Relaxed structures from a DFT study of the etch step (*F)(*O)TiF3 → the surface without it + TiF4(g) (TiF4 leaving; once the site has reacted with 4 HF) on bare anatase TiO2(101)

They can include metastable forms and reference structures, such as a clean host or a free molecule. Learned potentials proposed many of the starting structures, and made any amorphous part.

A slab (FHO96Ti48), relaxed in r2SCAN+rVV10 with the first 36 atoms held:
146
Lattice="11.3252 0 0 0 10.2475 0 0 0 27.5" pbc="T T F"
O 3.773 1.525 6
O 7.548 1.525 6
O 11.323 1.525 6
O 1.885 6.649 6
O 5.661 6.649 6
O 9.436 6.649 6
O 1.886 3.627 6.66
O 5.661 3.627 6.66
O 9.436 3.627 6.66
O 3.773 8.751 6.66
O 7.548 8.751 6.66
O 11.323 8.751 6.66
Ti 3.774 3.12 6.878
Ti 7.549 3.12 6.878
Ti 11.324 3.12 6.878
Ti 1.886 8.243 6.878
Ti 5.661 8.243 6.878
Ti 9.436 8.243 6.878
Ti 3.773 0.345 7.408
Ti 7.548 0.345 7.408
Ti 11.323 0.345 7.408
O 3.773 5.083 7.402
O 7.548 5.083 7.402
O 11.323 5.083 7.402
Ti 1.885 5.469 7.408
Ti 5.66 5.469 7.408
Ti 9.435 5.469 7.408
O 1.886 10.207 7.402
O 5.661 10.207 7.402
O 9.436 10.207 7.402
O 3.773 2.171 8.378
O 7.549 2.171 8.378
O 11.324 2.171 8.378
O 1.886 7.295 8.378
O 5.661 7.295 8.378
O 9.436 7.295 8.378
O 7.549 10.165 9.449
O 1.885 5.034 9.467
O 5.66 5.038 9.452
O 9.438 5.038 9.453
O 3.774 10.167 9.45
O 11.323 10.168 9.45
Ti -0.001 1.671 10.32
Ti 3.77 1.681 10.308
Ti 7.549 1.672 10.32
Ti 1.883 6.759 10.314
Ti 5.663 6.794 10.32
Ti 9.439 6.792 10.322
O 1.887 2.07 10.378
O 5.659 2.07 10.371
O 9.436 2.071 10.373
O 0 7.188 10.372
O 3.772 7.19 10.369
O 7.549 7.191 10.368
O 7.548 3.564 10.948
O 1.886 8.69 10.931
O 5.661 8.687 10.938
O 9.438 8.687 10.938
O 3.774 3.563 10.951
O 11.323 3.563 10.955
Ti 5.661 3.952 10.993
Ti 9.437 3.952 10.997
Ti 0.007 9.069 10.987
Ti 3.763 9.059 10.977
Ti 7.55 9.072 10.985
Ti 1.884 3.936 11.061
O 0.005 0.612 11.845
O 3.764 0.614 11.843
O 7.547 0.609 11.841
O 5.661 5.734 11.844
O 9.434 5.734 11.845
O 1.888 5.736 11.857
O 1.887 3.526 13.004
O 5.655 3.532 12.964
O 9.443 3.533 12.968
O 0.005 8.657 12.95
O 3.768 8.658 12.951
O 7.551 8.656 12.953
Ti 3.764 0.232 13.752
Ti 7.547 0.199 13.801
Ti 11.322 0.201 13.802
Ti 1.877 5.261 13.817
Ti 5.673 5.319 13.812
Ti 9.441 5.317 13.818
O 1.887 0.579 13.897
O 5.656 0.588 13.856
O 9.435 0.584 13.86
O 0 5.698 13.86
O 3.771 5.699 13.865
O 7.55 5.698 13.861
O 7.548 2.078 14.419
O 1.889 7.2 14.443
O 5.663 7.196 14.42
O 9.435 7.197 14.427
Ti 3.76 7.566 14.446
O 3.774 2.069 14.469
O 11.321 2.068 14.464
Ti 5.662 2.478 14.489
Ti 9.435 2.475 14.494
Ti 0.009 7.594 14.471
Ti 7.551 7.603 14.477
Ti 1.878 2.433 14.674
O 11.308 9.35 15.334
O 3.784 9.361 15.33
O 7.539 9.354 15.341
O 5.66 4.238 15.355
O 9.436 4.237 15.36
O 1.875 4.252 15.389
O 5.72 2.003 16.434
O 9.403 1.997 16.438
O 3.809 7.129 16.436
O 7.543 7.106 16.431
O 11.314 7.109 16.416
O 1.87 2.016 16.531
Ti 3.732 9.084 17.211
O 1.882 9.364 17.333
Ti 1.853 3.755 17.406
Ti 5.677 3.821 17.395
Ti 9.439 3.823 17.403
O 3.766 4.243 17.375
O 7.538 4.216 17.41
O 11.318 4.207 17.423
Ti 7.537 8.934 17.385
Ti 11.312 8.969 17.354
O 5.657 9.323 17.381
O 9.423 9.333 17.363
Ti 5.685 1.046 17.929
Ti 9.421 1.044 17.937
Ti 3.754 6.104 17.869
Ti 0.006 6.187 17.926
Ti 7.549 6.173 17.938
O 3.805 0.569 18.041
O 11.281 0.548 18.134
O 9.434 5.674 18.147
O 7.545 0.521 18.18
O 1.891 5.693 18.152
O 5.639 5.68 18.163
Ti 1.858 0.981 18.341
O 9.422 2.65 18.808
O 5.643 2.65 18.802
O 0.022 7.794 18.78
O 3.667 7.823 18.848
O 7.544 7.77 18.806
O 1.886 2.71 18.898
H 3.015 8.097 19.507
F 1.978 0.134 19.918

A slab (F2H2O96Ti48), relaxed in r2SCAN+rVV10 with the first 36 atoms held:
148
Lattice="11.3252 0 0 0 10.2475 0 0 0 27.5" pbc="T T F"
O 3.773 1.525 6
O 7.548 1.525 6
O 11.323 1.525 6
O 1.885 6.649 6
O 5.661 6.649 6
O 9.436 6.649 6
O 1.886 3.627 6.66
O 5.661 3.627 6.66
O 9.436 3.627 6.66
O 3.773 8.751 6.66
O 7.548 8.751 6.66
O 11.323 8.751 6.66
Ti 3.774 3.12 6.878
Ti 7.549 3.12 6.878
Ti 11.324 3.12 6.878
Ti 1.886 8.243 6.878
Ti 5.661 8.243 6.878
Ti 9.436 8.243 6.878
Ti 3.773 0.345 7.408
Ti 7.548 0.345 7.408
Ti 11.323 0.345 7.408
O 3.773 5.083 7.402
O 7.548 5.083 7.402
O 11.323 5.083 7.402
Ti 1.885 5.469 7.408
Ti 5.66 5.469 7.408
Ti 9.435 5.469 7.408
O 1.886 10.207 7.402
O 5.661 10.207 7.402
O 9.436 10.207 7.402
O 3.773 2.171 8.378
O 7.549 2.171 8.378
O 11.324 2.171 8.378
O 1.886 7.295 8.378
O 5.661 7.295 8.378
O 9.436 7.295 8.378
O 3.774 10.166 9.45
O 1.886 5.037 9.46
O 5.662 5.038 9.455
O 9.437 5.038 9.455
O 7.549 10.165 9.452
O 11.322 10.166 9.452
Ti 3.775 1.681 10.308
Ti 7.551 1.669 10.322
Ti 11.323 1.668 10.321
Ti 1.879 6.772 10.304
Ti 5.664 6.792 10.322
Ti 9.438 6.79 10.323
O 1.889 2.072 10.375
O 5.66 2.069 10.372
O 9.436 2.069 10.373
O 3.772 7.192 10.367
O 7.549 7.191 10.372
O 11.322 7.192 10.371
O 7.549 3.564 10.945
O 1.885 8.692 10.938
O 5.661 8.687 10.937
O 9.436 8.688 10.94
O 3.777 3.563 10.951
O 11.322 3.564 10.951
Ti 1.884 3.933 11.044
Ti 9.437 3.95 11.002
Ti 5.664 3.952 10.999
Ti 0.002 9.074 10.996
Ti 3.766 9.059 10.977
Ti 7.55 9.072 10.991
O 0.005 0.613 11.844
O 3.77 0.613 11.841
O 7.547 0.611 11.847
O 1.883 5.747 11.843
O 5.659 5.732 11.848
O 9.432 5.732 11.848
O 1.888 3.549 12.982
O 5.676 3.527 12.975
O 9.432 3.526 12.972
O 3.782 8.661 12.951
O 7.547 8.654 12.958
O 11.315 8.665 12.96
Ti 3.777 0.229 13.752
Ti 7.553 0.193 13.812
Ti 11.322 0.195 13.814
Ti 1.869 5.292 13.769
Ti 5.667 5.31 13.818
Ti 9.434 5.31 13.817
O 1.893 0.58 13.883
O 5.661 0.58 13.866
O 9.434 0.576 13.871
O 3.771 5.704 13.852
O 7.545 5.698 13.861
O 11.317 5.701 13.86
O 3.783 2.075 14.437
O 11.319 2.078 14.427
O 1.886 7.214 14.407
O 5.658 7.191 14.432
O 9.433 7.194 14.439
Ti 3.76 7.566 14.446
O 7.55 2.064 14.466
Ti 5.666 2.474 14.509
Ti 9.44 2.471 14.511
Ti 0.002 7.6 14.49
Ti 7.548 7.597 14.482
Ti 1.884 2.419 14.63
O 7.542 9.349 15.347
O 3.772 9.361 15.34
O 5.644 4.229 15.368
O 9.407 4.225 15.359
O 1.881 4.302 15.367
O 0.011 9.363 15.353
O 0.03 7.117 16.412
O 3.772 7.12 16.435
O 7.537 7.103 16.427
O 5.662 1.977 16.466
O 9.487 1.974 16.466
O 1.87 2.079 16.455
Ti 1.824 3.736 17.226
Ti 3.736 9.046 17.214
O 9.442 9.355 17.348
Ti 5.656 3.805 17.414
Ti 9.428 3.81 17.405
O 3.732 4.202 17.411
O 7.521 4.196 17.414
O 11.299 4.215 17.354
Ti 7.549 8.949 17.385
Ti 11.324 8.982 17.404
O 5.66 9.331 17.377
O 1.912 9.381 17.41
Ti 3.718 6.087 17.875
Ti 7.536 6.166 17.929
Ti 11.323 6.173 17.908
Ti 5.693 1.031 17.977
Ti 9.488 1.037 17.988
O 5.616 5.668 18.146
O 9.418 5.662 18.131
O 3.804 0.483 18.215
O 7.561 0.527 18.189
O 1.868 5.671 18.17
O 11.315 0.477 18.335
O 5.643 2.644 18.832
O 9.433 2.659 18.829
O 7.549 7.769 18.795
O 11.27 7.766 18.779
Ti 1.986 0.64 18.906
O 1.692 2.651 18.873
O 3.672 7.776 18.856
H 2.987 8.093 19.478
H 1.984 2.97 19.735
F 1.763 9.405 19.94
F 2.71 1.244 20.464

A slab (F2H2O96Ti48), relaxed in r2SCAN+rVV10 with the first 36 atoms held:
148
Lattice="11.3252 0 0 0 10.2475 0 0 0 27.5" pbc="T T F"
O 3.773 1.525 6
O 7.548 1.525 6
O 11.323 1.525 6
O 1.885 6.649 6
O 5.661 6.649 6
O 9.436 6.649 6
O 1.886 3.627 6.66
O 5.661 3.627 6.66
O 9.436 3.627 6.66
O 3.773 8.751 6.66
O 7.548 8.751 6.66
O 11.323 8.751 6.66
Ti 3.774 3.12 6.878
Ti 7.549 3.12 6.878
Ti 11.324 3.12 6.878
Ti 1.886 8.243 6.878
Ti 5.661 8.243 6.878
Ti 9.436 8.243 6.878
Ti 3.773 0.345 7.408
Ti 7.548 0.345 7.408
Ti 11.323 0.345 7.408
O 3.773 5.083 7.402
O 7.548 5.083 7.402
O 11.323 5.083 7.402
Ti 1.885 5.469 7.408
Ti 5.66 5.469 7.408
Ti 9.435 5.469 7.408
O 1.886 10.207 7.402
O 5.661 10.207 7.402
O 9.436 10.207 7.402
O 3.773 2.171 8.378
O 7.549 2.171 8.378
O 11.324 2.171 8.378
O 1.886 7.295 8.378
O 5.661 7.295 8.378
O 9.436 7.295 8.378
O 3.772 10.166 9.448
O 1.887 5.038 9.46
O 5.663 5.037 9.455
O 9.437 5.037 9.455
O 7.548 10.165 9.45
O 11.323 10.166 9.453
Ti 0.003 1.677 10.313
Ti 3.772 1.682 10.307
Ti 7.551 1.67 10.322
Ti 1.882 6.759 10.313
Ti 5.661 6.789 10.323
Ti 9.435 6.79 10.322
O 1.888 2.067 10.382
O 5.661 2.068 10.375
O 9.438 2.068 10.374
O 3.773 7.191 10.365
O 7.547 7.189 10.369
O 11.32 7.193 10.369
O 3.778 3.563 10.949
O 7.55 3.564 10.945
O 11.323 3.563 10.948
O 1.884 8.692 10.941
O 5.66 8.685 10.938
O 9.434 8.686 10.941
Ti 5.663 3.951 11
Ti 9.437 3.951 11
Ti 0.005 9.062 10.984
Ti 3.764 9.057 10.973
Ti 7.548 9.071 10.986
Ti 1.886 3.944 11.063
O -0.001 0.611 11.846
O 3.777 0.608 11.84
O 7.551 0.608 11.846
O 5.657 5.731 11.849
O 9.43 5.731 11.848
O 1.88 5.75 11.846
O 5.678 3.527 12.974
O 9.434 3.526 12.974
O 1.89 3.55 12.976
O 7.546 8.649 12.953
O 3.776 8.652 12.953
O 11.314 8.659 12.965
Ti 3.773 0.227 13.746
Ti 0.01 0.222 13.769
Ti 7.554 0.189 13.806
Ti 1.874 5.255 13.829
Ti 5.661 5.305 13.822
Ti 9.425 5.306 13.819
O 1.892 0.572 13.871
O 5.663 0.569 13.874
O 9.44 0.567 13.882
O 3.772 5.701 13.856
O 7.542 5.691 13.862
O 11.311 5.705 13.862
O 3.79 2.073 14.411
O 7.552 2.062 14.448
O 11.319 2.073 14.429
O 1.881 7.204 14.437
O 5.656 7.187 14.44
O 9.429 7.191 14.441
Ti 3.755 7.562 14.447
Ti 5.663 2.467 14.505
Ti 9.44 2.468 14.509
Ti 0.003 7.573 14.468
Ti 7.543 7.594 14.475
Ti 1.892 2.431 14.656
O 7.54 9.34 15.342
O 3.759 9.354 15.344
O 5.64 4.223 15.371
O 9.415 4.223 15.364
O 1.869 4.282 15.376
O 0.034 9.368 15.359
O 1.93 2.034 16.425
O 3.767 7.107 16.443
O 7.537 7.088 16.426
O 11.314 7.119 16.437
O 5.672 1.974 16.458
O 9.457 1.979 16.463
Ti 3.742 9.039 17.211
Ti 0.023 9.093 17.266
O 9.434 9.333 17.325
Ti 1.839 3.599 17.418
Ti 5.651 3.792 17.415
Ti 9.412 3.797 17.409
O 3.735 4.174 17.449
O 7.53 4.192 17.422
O 11.307 4.221 17.377
Ti 7.551 8.927 17.374
O 5.663 9.319 17.364
O 1.913 9.378 17.441
Ti 0.011 6.098 17.87
Ti 3.71 6.063 17.875
Ti 7.533 6.157 17.929
Ti 5.698 1.02 17.968
Ti 9.452 1.026 17.981
O 5.619 5.659 18.133
O 9.435 5.663 18.138
O 3.827 0.484 18.182
O 7.558 0.5 18.2
O 1.862 5.676 18.187
O 11.271 0.468 18.264
O 5.666 2.629 18.826
O 9.424 2.647 18.828
O 0.009 7.794 18.834
O 7.551 7.756 18.795
Ti 2.041 0.737 18.946
O 1.679 2.559 18.861
O 3.702 7.767 18.861
H 0.534 8.256 19.53
H 3.098 8.072 19.555
F 1.532 9.465 19.994
F 2.907 1.108 20.455

A slab (F2H2O96Ti48), relaxed in r2SCAN+rVV10 with the first 36 atoms held:
148
Lattice="11.3252 0 0 0 10.2475 0 0 0 27.5" pbc="T T F"
O 3.773 1.525 6
O 7.548 1.525 6
O 11.323 1.525 6
O 1.885 6.649 6
O 5.661 6.649 6
O 9.436 6.649 6
O 1.886 3.627 6.66
O 5.661 3.627 6.66
O 9.436 3.627 6.66
O 3.773 8.751 6.66
O 7.548 8.751 6.66
O 11.323 8.751 6.66
Ti 3.774 3.12 6.878
Ti 7.549 3.12 6.878
Ti 11.324 3.12 6.878
Ti 1.886 8.243 6.878
Ti 5.661 8.243 6.878
Ti 9.436 8.243 6.878
Ti 3.773 0.345 7.408
Ti 7.548 0.345 7.408
Ti 11.323 0.345 7.408
O 3.773 5.083 7.402
O 7.548 5.083 7.402
O 11.323 5.083 7.402
Ti 1.885 5.469 7.408
Ti 5.66 5.469 7.408
Ti 9.435 5.469 7.408
O 1.886 10.207 7.402
O 5.661 10.207 7.402
O 9.436 10.207 7.402
O 3.773 2.171 8.378
O 7.549 2.171 8.378
O 11.324 2.171 8.378
O 1.886 7.295 8.378
O 5.661 7.295 8.378
O 9.436 7.295 8.378
O 1.884 5.036 9.461
O 5.66 5.039 9.453
O 9.437 5.038 9.455
O 0 10.167 9.451
O 3.774 10.165 9.454
O 7.549 10.166 9.451
Ti 3.772 1.676 10.311
Ti 7.549 1.669 10.321
Ti 11.32 1.669 10.321
Ti 1.886 6.772 10.304
Ti 5.664 6.792 10.32
Ti 9.439 6.789 10.323
O 1.885 2.07 10.377
O 5.659 2.068 10.372
O 9.435 2.069 10.374
O 0.001 7.19 10.371
O 3.774 7.194 10.368
O 7.549 7.191 10.37
O 3.774 3.563 10.948
O 7.547 3.564 10.945
O 1.887 8.69 10.942
O 5.662 8.687 10.94
O 9.438 8.688 10.936
O 11.321 3.563 10.954
Ti 1.884 3.932 11.044
Ti 5.661 3.95 10.997
Ti 9.434 3.952 11.002
Ti 0.004 9.069 10.99
Ti 3.767 9.063 10.988
Ti 7.55 9.071 10.989
O -0.001 0.611 11.846
O 3.766 0.615 11.845
O 7.545 0.61 11.846
O 1.895 5.745 11.844
O 5.661 5.733 11.845
O 9.435 5.732 11.848
O 1.886 3.546 12.987
O 5.662 3.529 12.965
O 9.426 3.528 12.975
O 3.787 8.666 12.965
O 7.555 8.652 12.954
O 11.316 8.66 12.953
Ti 3.768 0.226 13.767
Ti 7.544 0.192 13.808
Ti 11.314 0.195 13.802
Ti 1.884 5.289 13.769
Ti 5.676 5.315 13.811
Ti 9.444 5.309 13.822
O 0.001 5.701 13.843
O 1.881 0.584 13.88
O 5.655 0.574 13.873
O 9.433 0.573 13.874
O 3.777 5.703 13.87
O 7.555 5.696 13.861
O 3.776 2.08 14.434
O 7.546 2.067 14.443
O 11.313 2.071 14.441
O 1.891 7.211 14.403
O 5.664 7.194 14.431
O 9.441 7.19 14.441
Ti 5.661 2.476 14.5
Ti 9.434 2.471 14.509
Ti 0.011 7.588 14.472
Ti 3.764 7.572 14.47
Ti 7.554 7.597 14.48
Ti 1.875 2.417 14.635
O 0.008 9.343 15.345
O 7.539 9.347 15.341
O 5.684 4.231 15.35
O 9.461 4.228 15.37
O 1.866 4.299 15.375
O 3.727 9.377 15.357
O 5.656 1.989 16.449
O 0.039 7.086 16.409
O 3.77 7.14 16.434
O 7.543 7.098 16.425
O 9.429 1.976 16.457
O 1.879 2.076 16.465
Ti 1.886 3.736 17.228
O 3.781 4.257 17.319
Ti 11.288 8.941 17.348
Ti 3.716 9.107 17.258
O 5.643 9.344 17.346
Ti 5.68 3.818 17.396
Ti 9.454 3.804 17.417
O 7.553 4.197 17.407
Ti 7.516 8.938 17.383
O 9.409 9.328 17.351
O 0.033 4.156 17.468
O 1.852 9.376 17.488
Ti 3.754 6.111 17.868
Ti 0.038 6.163 17.927
Ti 7.559 6.162 17.927
Ti 5.642 1.046 17.964
Ti 9.41 1.026 17.966
O 5.652 5.667 18.149
O 9.452 5.655 18.125
O 3.789 0.522 18.2
O 7.529 0.516 18.194
O 11.266 0.476 18.21
O 1.912 5.675 18.181
O 9.423 2.636 18.826
O 5.641 2.664 18.816
O 3.755 7.804 18.837
O 7.531 7.763 18.795
O 11.293 7.758 18.776
Ti 1.763 0.662 18.894
O 2.119 2.64 18.893
H 3.212 8.216 19.541
H 1.774 2.965 19.734
F 2.356 9.606 20.036
F 0.921 1.213 20.4

A slab (F3H3O96Ti48), relaxed in r2SCAN+rVV10 with the first 36 atoms held:
150
Lattice="11.3252 0 0 0 10.2475 0 0 0 27.5" pbc="T T F"
O 3.773 1.525 6
O 7.548 1.525 6
O 11.323 1.525 6
O 1.885 6.649 6
O 5.661 6.649 6
O 9.436 6.649 6
O 1.886 3.627 6.66
O 5.661 3.627 6.66
O 9.436 3.627 6.66
O 3.773 8.751 6.66
O 7.548 8.751 6.66
O 11.323 8.751 6.66
Ti 3.774 3.12 6.878
Ti 7.549 3.12 6.878
Ti 11.324 3.12 6.878
Ti 1.886 8.243 6.878
Ti 5.661 8.243 6.878
Ti 9.436 8.243 6.878
Ti 3.773 0.345 7.408
Ti 7.548 0.345 7.408
Ti 11.323 0.345 7.408
O 3.773 5.083 7.402
O 7.548 5.083 7.402
O 11.323 5.083 7.402
Ti 1.885 5.469 7.408
Ti 5.66 5.469 7.408
Ti 9.435 5.469 7.408
O 1.886 10.207 7.402
O 5.661 10.207 7.402
O 9.436 10.207 7.402
O 3.773 2.171 8.378
O 7.549 2.171 8.378
O 11.324 2.171 8.378
O 1.886 7.295 8.378
O 5.661 7.295 8.378
O 9.436 7.295 8.378
O 7.548 10.166 9.445
O 11.324 10.168 9.45
O 1.886 5.036 9.463
O 5.662 5.036 9.46
O 9.438 5.037 9.456
O 3.773 10.168 9.455
Ti 3.775 1.676 10.311
Ti 7.551 1.672 10.32
Ti 11.323 1.67 10.322
Ti 1.883 6.775 10.302
Ti 5.659 6.785 10.317
Ti 9.437 6.792 10.323
O 1.888 2.073 10.378
O 5.662 2.07 10.373
O 9.436 2.072 10.375
O -0.001 7.189 10.371
O 3.772 7.193 10.369
O 7.545 7.188 10.367
O 1.886 8.691 10.936
O 5.659 8.688 10.935
O 9.436 8.688 10.933
O -0.001 3.564 10.958
O 3.776 3.564 10.952
O 7.549 3.562 10.956
Ti 1.887 3.933 11.046
Ti 5.662 3.945 11.014
Ti 9.438 3.955 11.003
Ti 0.003 9.072 10.988
Ti 3.767 9.064 10.992
Ti 7.545 9.068 10.978
O 0.004 0.611 11.844
O 3.772 0.621 11.847
O 7.547 0.604 11.838
O 1.89 5.748 11.844
O 9.425 5.737 11.848
O 5.653 5.733 11.851
O 7.546 8.648 12.942
O 5.658 3.528 12.984
O 9.445 3.541 12.975
O 1.9 3.551 12.997
O 3.777 8.67 12.961
O 11.319 8.659 12.951
Ti 3.772 0.237 13.77
Ti 7.558 0.19 13.794
Ti 11.319 0.192 13.808
Ti 1.874 5.309 13.764
Ti 5.661 5.309 13.805
Ti 9.435 5.319 13.824
O 11.316 5.713 13.837
O 1.885 0.599 13.883
O 5.665 0.58 13.877
O 9.44 0.579 13.858
O 3.767 5.708 13.879
O 7.543 5.69 13.865
O 7.562 2.075 14.391
O 11.313 2.072 14.448
O 1.883 7.219 14.421
O 5.657 7.199 14.423
O 9.429 7.194 14.435
O 3.787 2.074 14.497
Ti 5.68 2.455 14.538
Ti 9.437 2.476 14.498
Ti 0.001 7.6 14.479
Ti 3.764 7.586 14.476
Ti 7.542 7.598 14.468
Ti 1.871 2.431 14.637
O 7.569 9.337 15.329
O 11.3 9.344 15.339
O 3.755 9.389 15.334
O 5.66 4.238 15.366
O 9.442 4.236 15.38
O 1.819 4.325 15.373
O 9.39 1.983 16.442
O 7.526 7.082 16.43
O 11.315 7.075 16.425
O 3.782 7.169 16.441
O 5.85 2.008 16.476
O 1.839 2.123 16.478
Ti 1.858 3.761 17.203
O 3.737 4.334 17.221
Ti 3.598 9.174 17.243
Ti 5.594 3.819 17.343
O 1.829 9.164 17.32
O 5.708 9.387 17.317
Ti 9.41 3.808 17.415
Ti 0.006 8.895 17.378
Ti 7.571 8.883 17.371
O 9.422 9.335 17.358
O 0.016 4.146 17.504
O 7.501 4.154 17.487
Ti 9.386 1.034 17.946
Ti 0.011 6.144 17.938
Ti 7.514 6.132 17.936
Ti 3.728 6.153 17.865
O 3.803 0.614 18.001
Ti 5.769 0.911 17.958
O 9.416 5.637 18.122
O 7.589 0.499 18.249
O 1.893 5.71 18.201
O 5.613 5.658 18.161
O 11.221 0.457 18.274
H 0.678 1.02 18.363
O 5.187 2.683 18.75
O 9.44 2.631 18.822
O 7.539 7.73 18.799
O 11.277 7.728 18.807
O 3.77 7.884 18.837
O 2.247 2.81 19.036
Ti 3.707 1.655 19.739
H 3.375 8.186 19.664
H 1.919 3.337 19.776
F 5.347 0.582 19.947
F 2.697 0.341 20.403
F 3.828 2.665 21.191

A slab (F4H4O96Ti48), relaxed in r2SCAN+rVV10 with the first 36 atoms held:
152
Lattice="11.3252 0 0 0 10.2475 0 0 0 27.5" pbc="T T F"
O 3.773 1.525 6
O 7.548 1.525 6
O 11.323 1.525 6
O 1.885 6.649 6
O 5.661 6.649 6
O 9.436 6.649 6
O 1.886 3.627 6.66
O 5.661 3.627 6.66
O 9.436 3.627 6.66
O 3.773 8.751 6.66
O 7.548 8.751 6.66
O 11.323 8.751 6.66
Ti 3.774 3.12 6.878
Ti 7.549 3.12 6.878
Ti 11.324 3.12 6.878
Ti 1.886 8.243 6.878
Ti 5.661 8.243 6.878
Ti 9.436 8.243 6.878
Ti 3.773 0.345 7.408
Ti 7.548 0.345 7.408
Ti 11.323 0.345 7.408
O 3.773 5.083 7.402
O 7.548 5.083 7.402
O 11.323 5.083 7.402
Ti 1.885 5.469 7.408
Ti 5.66 5.469 7.408
Ti 9.435 5.469 7.408
O 1.886 10.207 7.402
O 5.661 10.207 7.402
O 9.436 10.207 7.402
O 3.773 2.171 8.378
O 7.549 2.171 8.378
O 11.324 2.171 8.378
O 1.886 7.295 8.378
O 5.661 7.295 8.378
O 9.436 7.295 8.378
O 5.66 5.042 9.449
O 1.881 5.04 9.463
O 9.439 5.042 9.452
O 0 10.166 9.459
O 3.775 10.162 9.464
O 7.551 10.163 9.453
Ti 3.766 1.656 10.31
Ti 7.552 1.671 10.321
Ti 11.321 1.669 10.325
Ti 1.884 6.784 10.3
Ti 5.665 6.797 10.299
Ti 9.44 6.801 10.32
O 1.885 2.07 10.379
O 5.656 2.064 10.37
O 9.436 2.071 10.373
O 0.002 7.197 10.375
O 3.775 7.197 10.37
O 7.549 7.199 10.369
O 3.769 3.565 10.935
O 7.548 3.564 10.94
O 1.888 8.691 10.948
O 11.323 3.565 10.955
Ti 1.888 3.933 11.039
Ti 5.654 3.928 10.997
Ti 9.435 3.956 10.995
O 5.663 8.689 10.952
O 9.439 8.69 10.953
Ti 0.006 9.078 11.008
Ti 3.771 9.056 11.028
Ti 7.549 9.078 10.999
O 7.542 0.617 11.843
O 5.66 5.739 11.831
O 9.433 5.741 11.839
O 1.9 5.752 11.844
O 0 0.62 11.854
O 3.757 0.617 11.856
O 5.642 3.532 12.949
O 1.899 3.557 12.997
O 9.434 3.551 12.966
O 0.015 8.675 12.977
O 3.773 8.659 12.99
O 7.557 8.675 12.972
Ti 5.673 5.351 13.733
Ti 3.76 0.204 13.779
Ti 7.547 0.212 13.816
Ti 11.31 0.206 13.827
Ti 1.886 5.337 13.752
Ti 9.447 5.344 13.808
O 0.001 5.75 13.823
O 1.882 0.603 13.906
O 5.647 0.598 13.86
O 9.432 0.591 13.875
O 3.776 5.714 13.885
O 7.558 5.73 13.852
O 7.551 2.095 14.403
O 5.668 7.205 14.438
O 9.435 7.221 14.431
O 3.772 2.083 14.493
O 11.314 2.085 14.463
Ti 5.656 2.454 14.515
Ti 9.433 2.501 14.497
O 1.891 7.216 14.483
Ti 0.007 7.613 14.509
Ti 7.553 7.621 14.5
Ti 1.875 2.448 14.624
Ti 3.779 7.571 14.573
O 5.712 4.272 15.283
O 3.761 9.372 15.349
O 1.81 4.332 15.357
O 9.493 4.262 15.353
O 7.487 9.394 15.363
O 11.29 9.377 15.368
O 9.381 2.022 16.446
O 11.255 7.124 16.444
O 7.582 7.181 16.448
O 5.774 2.076 16.471
O 1.888 2.159 16.507
O 3.832 7.195 16.53
O 3.794 4.428 17.12
H 2.999 1.289 17.239
Ti 1.902 3.859 17.19
Ti 5.736 3.984 17.178
O 7.587 4.256 17.348
Ti 3.602 9.038 17.259
Ti 9.474 3.838 17.408
Ti 7.48 8.99 17.414
Ti 11.31 8.959 17.399
O 1.816 9.166 17.373
O 9.36 9.405 17.415
O 0.046 4.173 17.489
O 5.602 9.435 17.534
O 3.704 0.704 17.637
Ti 7.594 6.224 17.946
Ti 5.587 1.076 18.04
Ti 9.298 1.081 17.954
Ti 3.754 6.063 18.036
Ti 0.005 6.196 17.958
O 1.88 5.757 18.11
O 5.728 5.75 18.063
O 7.471 0.627 18.216
O 9.459 5.665 18.182
O 11.16 0.506 18.301
H 0.594 1.081 18.452
O 5.402 2.952 18.703
O 9.415 2.69 18.821
O 7.535 7.812 18.823
O 11.283 7.78 18.826
F 2.546 3.032 18.889
O 3.699 7.875 18.935
H 3.032 8.06 19.607
F 4.916 1.043 19.904
O 3.875 4.979 19.901
Ti 4.16 3.025 20.177
H 4.474 5.434 20.507
F 2.993 2.254 21.258
F 5.328 3.484 21.414
